Relaxed structures: Fd-3m C(111) on P42/m PdS(110)

11 cells of C(111) on 1 of PdS(110), with [2-31] along [001]; the film is strained by +2.7% and −2.6% in the plane and +0.1% along its normal. The learned potential PET-MAD placed the film on the substrate, for up to three pairs of terminations. DFT then relaxed up to 6 Å on each side of the interface, with the rest of the substrate held and the rest of the film rigid, and the same atoms of each slab alone.

The interface (C154H11Pd40S40), relaxed in r2SCAN+rVV10:
245
Lattice="6.6154 0 0 0 9.1186 0 0 0 51.2" pbc="T T F"
S 1.57 5.088 6.538
S 5.042 5.089 6.54
Pd 6.613 3.591 7.583
Pd 0 6.391 7.562
Pd 3.306 5.82 7.911
S 1.782 2.259 8.172
S 4.829 2.256 8.171
Pd 1.551 0.109 8.888
Pd 5.061 0.109 8.889
S 1.702 6.943 9.275
S 4.913 6.941 9.272
Pd 3.307 3.315 9.626
Pd 6.615 5.561 10.159
S 1.547 4.033 11.043
S 5.066 4.033 11.041
Pd 3.308 6.835 11.048
S 1.503 0.569 11.123
S 5.111 0.567 11.123
Pd 6.615 2.309 11.052
Pd 0 8.156 12.091
Pd 3.308 1.248 12.376
S 1.793 6.844 12.818
S 4.823 6.844 12.818
Pd 1.654 4.559 13.339
Pd 4.962 4.559 13.339
S 1.793 2.275 13.86
S 4.823 2.275 13.86
Pd 3.308 7.87 14.302
Pd 0 0.963 14.587
Pd 3.308 2.28 15.619
S 1.515 5.08 15.623
S 5.1 5.08 15.623
Pd 0 6.839 15.619
S 1.515 8.598 15.614
S 5.1 8.598 15.614
Pd 0 3.597 16.65
Pd 3.308 5.808 16.936
S 1.793 2.284 17.377
S 4.823 2.284 17.377
Pd 1.654 0 17.898
Pd 4.962 0 17.898
S 1.793 6.834 18.419
S 4.823 6.834 18.419
Pd 3.308 3.311 18.861
Pd 0 5.522 19.146
S 1.515 0.521 20.183
S 5.1 0.521 20.183
Pd 0 2.28 20.178
S 1.515 4.038 20.173
S 5.1 4.038 20.173
Pd 3.308 6.839 20.178
Pd 0 8.156 21.209
Pd 3.308 1.248 21.495
S 1.793 6.844 21.937
S 4.823 6.844 21.937
Pd 1.654 4.559 22.457
Pd 4.962 4.559 22.457
S 1.793 2.275 22.978
S 4.823 2.275 22.978
Pd 3.308 7.87 23.42
Pd 6.611 0.945 23.642
Pd 6.608 6.808 24.749
S 1.482 8.578 24.658
S 5.111 8.572 24.669
Pd 3.296 2.263 24.766
S 5.078 5.048 24.753
S 1.544 5.088 24.776
Pd 0.014 3.542 25.732
Pd 3.362 5.862 26.099
S 4.873 2.127 26.449
S 1.753 2.268 26.486
Pd 1.509 0.06 26.864
Pd 5.162 8.995 26.968
S 5.064 6.677 27.537
S 1.913 7.087 27.609
Pd 0.408 5.423 28.382
Pd 4.07 2.506 28.661
S 6.197 3.291 28.911
S 2.426 4.286 28.905
Pd 3.737 7.784 29.06
C 3.304 0.069 30.706
C 3.918 2.589 30.718
C 6.303 3.41 30.725
C 2.146 4.26 30.703
C 0.304 5.893 30.651
C 5.07 7.595 30.702
C 5.691 0.936 30.798
C 1.504 1.769 30.794
C 2.74 6.78 30.755
C 0.9 8.399 30.798
C 4.508 5.077 30.864
C 0.5 0.667 30.995
C 6.519 7.304 31.015
C 2.906 1.478 31.128
C 1.718 5.658 31.132
C 5.315 2.308 31.236
C 1.113 3.143 31.187
C 3.531 3.974 31.226
C 5.919 4.812 31.176
C 4.124 6.464 31.196
C 2.297 8.135 31.217
C 4.71 8.961 31.216
C 1.724 5.655 32.746
C 0.522 0.685 32.8
C 2.929 1.495 32.762
C 5.321 2.339 32.782
C 1.119 3.171 32.763
C 3.52 3.979 32.783
C 5.937 4.82 32.771
C 4.124 6.468 32.792
C 6.525 7.301 32.75
C 2.312 8.131 32.789
C 4.727 8.968 32.779
C 1.927 0.401 33.264
C 4.331 1.227 33.284
C 0.115 2.066 33.268
C 2.521 2.878 33.273
C 4.929 3.719 33.286
C 0.725 4.551 33.268
C 3.125 5.37 33.276
C 5.533 6.199 33.265
C 1.314 7.032 33.26
C 3.724 7.86 33.28
C 6.134 8.689 33.253
C 1.926 0.403 34.82
C 4.331 1.232 34.82
C 0.122 2.061 34.82
C 2.527 2.89 34.82
C 4.933 3.719 34.82
C 0.723 4.548 34.82
C 3.129 5.377 34.82
C 5.534 6.206 34.82
C 1.324 7.035 34.82
C 3.73 7.864 34.82
C 6.136 8.693 34.82
C 3.329 0.126 35.334
C 5.735 0.955 35.334
C 1.525 1.784 35.334
C 3.93 2.613 35.334
C 6.336 3.442 35.334
C 2.126 4.271 35.334
C 4.532 5.1 35.334
C 0.322 5.929 35.334
C 2.728 6.758 35.334
C 5.133 7.587 35.334
C 0.923 8.416 35.334
C 3.329 0.127 36.877
C 5.735 0.956 36.877
C 1.525 1.785 36.877
C 3.93 2.614 36.877
C 6.336 3.443 36.877
C 2.126 4.272 36.877
C 4.532 5.101 36.877
C 0.322 5.93 36.877
C 2.728 6.759 36.877
C 5.133 7.588 36.877
C 0.923 8.417 36.877
C 0.522 0.679 37.392
C 2.928 1.508 37.392
C 5.334 2.337 37.392
C 1.124 3.166 37.392
C 3.53 3.994 37.392
C 5.935 4.824 37.392
C 1.725 5.652 37.392
C 4.131 6.481 37.392
C 6.537 7.31 37.392
C 2.327 8.139 37.392
C 4.732 8.968 37.392
C 0.523 0.68 38.934
C 2.928 1.509 38.934
C 5.334 2.337 38.934
C 1.124 3.167 38.934
C 3.53 3.995 38.934
C 5.935 4.824 38.934
C 1.725 5.653 38.934
C 4.131 6.482 38.934
C 6.537 7.311 38.934
C 2.327 8.14 38.934
C 4.732 8.969 38.934
C 1.926 0.402 39.449
C 4.331 1.231 39.449
C 0.122 2.06 39.449
C 2.527 2.889 39.449
C 4.933 3.718 39.449
C 0.723 4.547 39.449
C 3.129 5.376 39.449
C 5.534 6.205 39.449
C 1.324 7.034 39.449
C 3.73 7.863 39.449
C 6.136 8.692 39.449
C 1.932 0.406 40.984
C 4.337 1.235 40.984
C 0.127 2.064 40.984
C 2.533 2.893 40.984
C 4.939 3.722 40.984
C 0.729 4.551 40.984
C 3.134 5.38 40.984
C 5.54 6.209 40.984
C 1.33 7.038 40.984
C 3.736 7.867 40.984
C 6.141 8.696 40.984
C 3.337 0.13 41.497
C 5.742 0.959 41.497
C 1.533 1.788 41.497
C 3.938 2.617 41.497
C 6.344 3.446 41.497
C 2.134 4.275 41.497
C 4.54 5.104 41.497
C 0.33 5.933 41.497
C 2.735 6.762 41.497
C 5.141 7.591 41.497
C 0.931 8.42 41.497
C 3.342 0.133 43.039
C 5.748 0.962 43.039
C 1.538 1.791 43.039
C 3.943 2.62 43.039
C 6.349 3.449 43.039
C 2.139 4.278 43.039
C 4.545 5.107 43.039
C 0.335 5.936 43.039
C 2.741 6.765 43.039
C 5.146 7.594 43.039
C 0.936 8.423 43.039
C 0.54 0.688 43.523
C 2.946 1.518 43.523
C 5.351 2.346 43.523
C 1.141 3.175 43.523
C 3.547 4.004 43.523
C 5.953 4.833 43.523
C 1.743 5.662 43.523
C 4.148 6.491 43.523
C 6.554 7.32 43.523
C 2.344 8.149 43.523
C 4.75 8.978 43.523
H 0.542 0.691 44.622
H 2.947 1.52 44.622
H 5.353 2.349 44.622
H 1.143 3.178 44.622
H 3.549 4.007 44.622
H 5.954 4.836 44.622
H 1.744 5.665 44.622
H 4.15 6.494 44.622
H 6.556 7.323 44.622
H 2.346 8.152 44.622
H 4.751 8.98 44.622

The strained slab of Fd-3m C(111) alone (C154H11), relaxed in r2SCAN+rVV10:
165
Lattice="6.6154 0 0 0 9.1186 0 0 0 28" pbc="T T F"
C 3.132 0.1 7.175
C 5.536 0.929 7.177
C 1.328 1.759 7.175
C 3.735 2.587 7.176
C 6.139 3.417 7.174
C 1.931 4.245 7.176
C 4.335 5.074 7.173
C 0.126 5.903 7.177
C 2.531 6.731 7.175
C 4.936 7.561 7.178
C 0.727 8.389 7.176
C 0.333 0.659 7.442
C 2.74 1.488 7.444
C 5.145 2.318 7.444
C 0.935 3.147 7.448
C 3.342 3.975 7.445
C 5.747 4.804 7.442
C 1.537 5.632 7.444
C 3.942 6.461 7.443
C 6.348 7.29 7.449
C 2.138 8.119 7.442
C 4.543 8.949 7.447
C 0.37 0.696 9.135
C 2.777 1.525 9.137
C 5.183 2.354 9.135
C 0.973 3.185 9.136
C 3.376 4.013 9.136
C 5.784 4.84 9.133
C 1.574 5.67 9.136
C 3.98 6.499 9.134
C 6.383 7.328 9.136
C 2.174 8.157 9.135
C 4.579 8.986 9.137
C 1.777 0.422 9.618
C 4.183 1.251 9.619
C 6.589 2.08 9.618
C 2.379 2.908 9.619
C 4.783 3.738 9.617
C 0.574 4.568 9.618
C 2.979 5.397 9.618
C 5.385 6.223 9.618
C 1.174 7.053 9.617
C 3.58 7.881 9.617
C 5.985 8.712 9.619
C 1.781 0.426 11.174
C 4.186 1.255 11.174
C 6.592 2.084 11.174
C 2.382 2.913 11.174
C 4.787 3.742 11.174
C 0.578 4.571 11.174
C 2.983 5.4 11.174
C 5.389 6.229 11.174
C 1.179 7.058 11.174
C 3.585 7.887 11.174
C 5.99 8.716 11.174
C 3.184 0.149 11.689
C 5.589 0.978 11.689
C 1.379 1.807 11.689
C 3.785 2.636 11.689
C 6.191 3.465 11.689
C 1.981 4.294 11.689
C 4.387 5.123 11.689
C 0.177 5.952 11.689
C 2.582 6.781 11.689
C 4.988 7.61 11.689
C 0.778 8.439 11.689
C 3.184 0.15 13.231
C 5.589 0.979 13.231
C 1.38 1.808 13.231
C 3.785 2.637 13.231
C 6.191 3.466 13.231
C 1.981 4.295 13.231
C 4.387 5.124 13.231
C 0.177 5.953 13.231
C 2.582 6.782 13.231
C 4.988 7.611 13.231
C 0.778 8.44 13.231
C 0.377 0.702 13.746
C 2.783 1.531 13.746
C 5.188 2.36 13.746
C 0.979 3.189 13.746
C 3.384 4.018 13.746
C 5.79 4.847 13.746
C 1.58 5.676 13.746
C 3.986 6.505 13.746
C 6.391 7.334 13.746
C 2.181 8.163 13.746
C 4.587 8.992 13.746
C 0.377 0.703 15.288
C 2.783 1.532 15.288
C 5.189 2.361 15.288
C 0.979 3.19 15.288
C 3.384 4.019 15.288
C 5.79 4.848 15.288
C 1.58 5.677 15.288
C 3.986 6.506 15.288
C 6.391 7.335 15.288
C 2.182 8.164 15.288
C 4.587 8.992 15.288
C 1.781 0.425 15.803
C 4.186 1.254 15.803
C 6.592 2.083 15.803
C 2.382 2.912 15.803
C 4.787 3.741 15.803
C 0.578 4.57 15.803
C 2.983 5.399 15.803
C 5.389 6.228 15.803
C 1.179 7.057 15.803
C 3.585 7.886 15.803
C 5.99 8.715 15.803
C 1.786 0.429 17.339
C 4.192 1.258 17.339
C 6.598 2.087 17.339
C 2.388 2.916 17.339
C 4.793 3.745 17.339
C 0.584 4.574 17.339
C 2.989 5.403 17.339
C 5.395 6.232 17.339
C 1.185 7.061 17.339
C 3.591 7.89 17.339
C 5.996 8.719 17.339
C 3.191 0.153 17.852
C 5.597 0.982 17.852
C 1.387 1.811 17.852
C 3.793 2.64 17.852
C 6.199 3.469 17.852
C 1.989 4.298 17.852
C 4.394 5.127 17.852
C 0.184 5.956 17.852
C 2.59 6.785 17.852
C 4.996 7.614 17.852
C 0.786 8.443 17.852
C 3.197 0.157 19.393
C 5.602 0.985 19.393
C 1.393 1.814 19.393
C 3.798 2.643 19.393
C 6.204 3.472 19.393
C 1.994 4.301 19.393
C 4.399 5.13 19.393
C 0.19 5.959 19.393
C 2.595 6.788 19.393
C 5.001 7.617 19.393
C 0.791 8.446 19.393
C 0.395 0.712 19.877
C 2.8 1.541 19.877
C 5.206 2.37 19.877
C 0.996 3.199 19.877
C 3.402 4.028 19.877
C 5.807 4.856 19.877
C 1.597 5.686 19.877
C 4.003 6.514 19.877
C 6.409 7.343 19.877
C 2.199 8.172 19.877
C 4.604 9.001 19.877
H 0.396 0.714 20.976
H 2.802 1.543 20.976
H 5.207 2.372 20.976
H 0.998 3.201 20.976
H 3.403 4.03 20.976
H 5.809 4.859 20.976
H 1.599 5.688 20.976
H 4.005 6.517 20.976
H 6.41 7.346 20.976
H 2.2 8.175 20.976
H 4.606 9.004 20.976
